Relaxed structures: R3m GeTe(11-20) on Fm-3m RbCl(100)

5 cells of GeTe(11-20) on 6 of RbCl(100), with [0001] along [01-3]; the film is strained by +4.2% and −4.6% in the plane and +0.9% along its normal. The learned potential PET-MAD placed the film on the substrate, for up to three pairs of terminations. DFT then relaxed up to 6 Å on each side of the interface, with the rest of the substrate held and the rest of the film rigid, and the same atoms of each slab alone.

The interface (36 Cl, 55 Ge, 36 Rb and 55 Te atoms), relaxed in r2SCAN+rVV10:
182
Lattice="4.634 9.268 0 -9.268 9.268 0 0 0 56" pbc="T T F"
Cl -0.005 0.005 7.448
Cl -4.639 4.639 7.448
Cl -0.005 4.639 7.448
Cl -4.639 9.273 7.448
Cl -0.005 9.273 7.448
Cl -4.639 13.907 7.448
Rb -2.32 2.321 7.451
Rb -6.954 6.955 7.451
Rb -2.32 6.955 7.451
Rb 2.314 6.955 7.451
Rb -6.954 11.589 7.451
Rb -2.32 11.589 7.451
Cl -2.314 2.325 10.698
Rb -4.626 4.642 10.708
Rb 0.008 4.642 10.708
Cl -6.948 6.958 10.698
Cl -2.314 6.959 10.698
Cl 2.32 6.959 10.698
Rb -9.26 9.276 10.708
Rb -4.626 9.276 10.708
Rb 0.008 9.276 10.708
Cl -6.948 11.593 10.698
Cl -2.314 11.592 10.698
Rb -4.626 13.91 10.708
Cl 0 0 13.993
Rb -2.317 2.317 13.993
Cl -4.634 4.634 13.993
Cl 0 4.634 13.993
Rb -6.951 6.951 13.993
Rb -2.317 6.951 13.993
Rb 2.317 6.951 13.993
Cl -4.634 9.268 13.993
Cl 0 9.268 13.993
Rb -6.951 11.585 13.993
Rb -2.317 11.585 13.993
Cl -4.634 13.902 13.993
Rb 0 0 17.27
Cl -2.317 2.317 17.27
Rb -4.634 4.634 17.27
Rb 0 4.634 17.27
Cl -6.951 6.951 17.27
Cl -2.317 6.951 17.27
Cl 2.317 6.951 17.27
Rb -4.634 9.268 17.27
Rb 0 9.268 17.27
Cl -6.951 11.585 17.27
Cl -2.317 11.585 17.27
Rb -4.634 13.902 17.27
Rb 2.32 6.92 20.519
Rb -2.334 6.974 20.545
Cl 0.028 9.265 20.532
Rb -6.968 11.618 20.544
Rb -2.313 11.564 20.53
Cl -4.626 18.526 20.498
Rb -2.307 2.319 20.609
Cl -0.035 4.646 20.601
Cl -4.674 9.277 20.563
Cl -4.611 13.894 20.572
Cl 0.008 13.891 20.588
Rb -2.306 16.199 20.607
Cl 2.391 6.906 23.729
Cl -2.296 11.523 23.742
Rb -4.618 18.5 23.685
Cl -2.363 7.043 23.776
Rb 0.035 9.23 23.763
Rb -4.691 9.335 23.836
Cl -7.058 11.646 23.785
Rb -0.039 4.725 23.927
Rb -4.614 13.834 23.852
Rb 0.025 13.871 23.876
Cl 2.345 11.552 24.018
Cl -2.289 16.183 24.012
Te -1.811 13.083 27.244
Te 0.041 0.084 27.3
Te -2.736 5.612 27.268
Te 0.946 7.506 27.253
Te -5.496 11.219 27.253
Ge -1.18 2.502 27.388
Ge -3.923 8.038 27.405
Ge -6.739 13.628 27.419
Ge -3.021 15.507 27.388
Ge -0.265 9.933 27.456
Ge -4.481 4.49 29.133
Ge -0.761 6.334 29.138
Ge 2.921 8.174 29.137
Ge -7.227 10.055 29.137
Ge -3.553 11.906 29.123
Te 0.533 3.751 29.286
Te -5.943 7.468 29.259
Te -2.272 9.305 29.287
Te 1.447 11.17 29.274
Te -5.052 14.863 29.28
Te -2.737 5.652 31.541
Te 0.969 7.505 31.537
Te -9.219 9.36 31.529
Te -5.506 11.215 31.534
Te -1.806 13.07 31.551
Ge -6.717 13.634 31.631
Ge -1.152 2.51 31.652
Ge -3.944 8.066 31.652
Ge -0.231 9.925 31.652
Ge -3.015 15.481 31.658
Ge -4.437 4.461 33.523
Ge -0.73 6.314 33.523
Ge 2.977 8.168 33.523
Ge -7.218 10.022 33.523
Ge -3.51 11.875 33.523
Te 0.519 3.769 33.663
Te -5.968 7.476 33.663
Te -2.261 9.33 33.663
Te 1.446 11.183 33.663
Te -5.042 14.891 33.663
Ge -1.193 2.607 35.63
Ge -3.974 8.168 35.63
Ge -0.267 10.022 35.63
Ge -6.754 13.729 35.63
Ge -3.047 15.582 35.63
Te -2.724 5.623 35.77
Te 0.983 7.476 35.77
Te -9.212 9.33 35.77
Te -5.505 11.183 35.77
Te -1.798 13.037 35.77
Ge -4.437 4.461 37.737
Ge -0.73 6.314 37.737
Ge 2.977 8.168 37.737
Ge -7.218 10.022 37.737
Ge -3.51 11.875 37.737
Te 0.519 3.769 37.878
Te -5.968 7.476 37.878
Te -2.261 9.33 37.878
Te 1.446 11.183 37.878
Te -5.042 14.891 37.878
Ge -1.193 2.607 39.845
Ge -3.974 8.168 39.845
Ge -0.267 10.022 39.845
Ge -6.754 13.729 39.845
Ge -3.047 15.582 39.845
Te -2.724 5.623 39.985
Te 0.983 7.476 39.985
Te -9.212 9.33 39.985
Te -5.505 11.183 39.985
Te -1.798 13.037 39.985
Ge -4.437 4.461 41.952
Ge -0.73 6.314 41.952
Ge 2.977 8.168 41.952
Ge -7.218 10.022 41.952
Ge -3.51 11.875 41.952
Te 0.519 3.769 42.092
Te -5.968 7.476 42.092
Te -2.261 9.33 42.092
Te 1.446 11.183 42.092
Te -5.042 14.891 42.092
Ge -1.178 2.543 44.014
Ge -3.959 8.104 44.014
Ge -0.252 9.957 44.014
Ge -6.739 13.665 44.014
Ge -3.032 15.518 44.014
Te 0.024 0.118 44.071
Te -2.757 5.679 44.071
Te 0.95 7.533 44.071
Te -5.537 11.24 44.071
Te -1.83 13.093 44.071
Te 0.478 3.841 46.472
Te -6.01 7.548 46.472
Te -2.302 9.402 46.472
Te 1.405 11.255 46.472
Te -5.083 14.962 46.472
Ge -4.513 4.578 46.55
Ge -0.806 6.432 46.55
Ge 2.902 8.286 46.55
Ge -7.293 10.139 46.55
Ge -3.586 11.993 46.55
Ge -1.236 2.633 48.305
Ge -4.016 8.194 48.305
Ge -0.309 10.048 48.305
Ge -6.796 13.755 48.305
Ge -3.089 15.609 48.305
Te -0.001 0.173 48.457
Te -2.781 5.734 48.457
Te 0.926 7.587 48.457
Te -5.562 11.295 48.457
Te -1.855 13.148 48.457

The strained slab of R3m GeTe(11-20) alone (55 Ge and 55 Te atoms), relaxed in r2SCAN+rVV10:
110
Lattice="4.634 9.268 0 -9.268 9.268 0 0 0 34.56" pbc="T T F"
Te 0.022 0.119 6.709
Te -2.759 5.679 6.708
Te 0.948 7.532 6.708
Te -5.538 11.241 6.708
Te -1.832 13.094 6.708
Ge -1.19 2.536 6.915
Ge -3.971 8.097 6.914
Ge -0.264 9.95 6.915
Ge -6.751 13.658 6.913
Ge -3.045 15.511 6.913
Ge -4.496 4.519 8.576
Ge -0.79 6.373 8.576
Ge 2.918 8.227 8.576
Ge -7.276 10.081 8.576
Ge -3.569 11.934 8.576
Te 0.504 3.783 8.765
Te -5.984 7.489 8.765
Te -2.277 9.343 8.765
Te 1.431 11.197 8.765
Te -5.057 14.904 8.765
Te 0.021 0.138 11.018
Te -2.76 5.698 11.018
Te 0.947 7.552 11.018
Te -5.54 11.259 11.018
Te -1.833 13.113 11.018
Ge -1.184 2.551 11.139
Ge -3.965 8.112 11.139
Ge -0.257 9.966 11.139
Ge -6.745 13.673 11.139
Ge -3.038 15.526 11.139
Ge -4.468 4.514 13.01
Ge -0.761 6.368 13.01
Ge 2.946 8.222 13.01
Ge -7.248 10.075 13.01
Ge -3.541 11.929 13.01
Te 0.488 3.823 13.15
Te -5.999 7.53 13.15
Te -2.292 9.383 13.15
Te 1.415 11.237 13.15
Te -5.072 14.944 13.15
Ge -1.224 2.661 15.117
Ge -4.005 8.222 15.117
Ge -0.298 10.075 15.117
Ge -6.785 13.783 15.117
Ge -3.078 15.636 15.117
Te 0.025 0.116 15.258
Te -2.755 5.676 15.258
Te 0.952 7.53 15.258
Te -5.536 11.237 15.258
Te -1.829 13.091 15.258
Ge -4.468 4.514 17.225
Ge -0.761 6.368 17.225
Ge 2.946 8.222 17.225
Ge -7.248 10.075 17.225
Ge -3.541 11.929 17.225
Te 0.488 3.823 17.365
Te -5.999 7.53 17.365
Te -2.292 9.383 17.365
Te 1.415 11.237 17.365
Te -5.072 14.944 17.365
Ge -1.224 2.661 19.332
Ge -4.005 8.222 19.332
Ge -0.298 10.075 19.332
Ge -6.785 13.783 19.332
Ge -3.078 15.636 19.332
Te 0.025 0.116 19.472
Te -2.755 5.676 19.472
Te 0.952 7.53 19.472
Te -5.536 11.237 19.472
Te -1.829 13.091 19.472
Ge -4.468 4.514 21.439
Ge -0.761 6.368 21.439
Ge 2.946 8.222 21.439
Ge -7.248 10.075 21.439
Ge -3.541 11.929 21.439
Te 0.488 3.823 21.58
Te -5.999 7.53 21.58
Te -2.292 9.383 21.58
Te 1.415 11.237 21.58
Te -5.072 14.944 21.58
Ge -1.209 2.596 23.501
Ge -3.99 8.157 23.501
Ge -0.282 10.011 23.501
Ge -6.77 13.718 23.501
Ge -3.063 15.572 23.501
Te -0.007 0.172 23.558
Te -2.788 5.733 23.558
Te 0.92 7.586 23.558
Te -5.568 11.293 23.558
Te -1.861 13.147 23.558
Te 0.447 3.894 25.959
Ge -4.544 4.632 26.038
Ge -0.836 6.486 26.038
Te -6.04 7.602 25.959
Ge 2.871 8.339 26.038
Te -2.333 9.455 25.959
Ge -7.324 10.193 26.038
Te 1.374 11.309 25.959
Ge -3.617 12.046 26.038
Te -5.114 15.016 25.959
Ge -1.266 2.687 27.793
Ge -4.047 8.248 27.793
Ge -0.34 10.101 27.793
Ge -6.827 13.809 27.793
Ge -3.12 15.662 27.793
Te -0.032 0.227 27.944
Te -2.812 5.787 27.944
Te 0.895 7.641 27.944
Te -5.593 11.348 27.944
Te -1.886 13.202 27.944
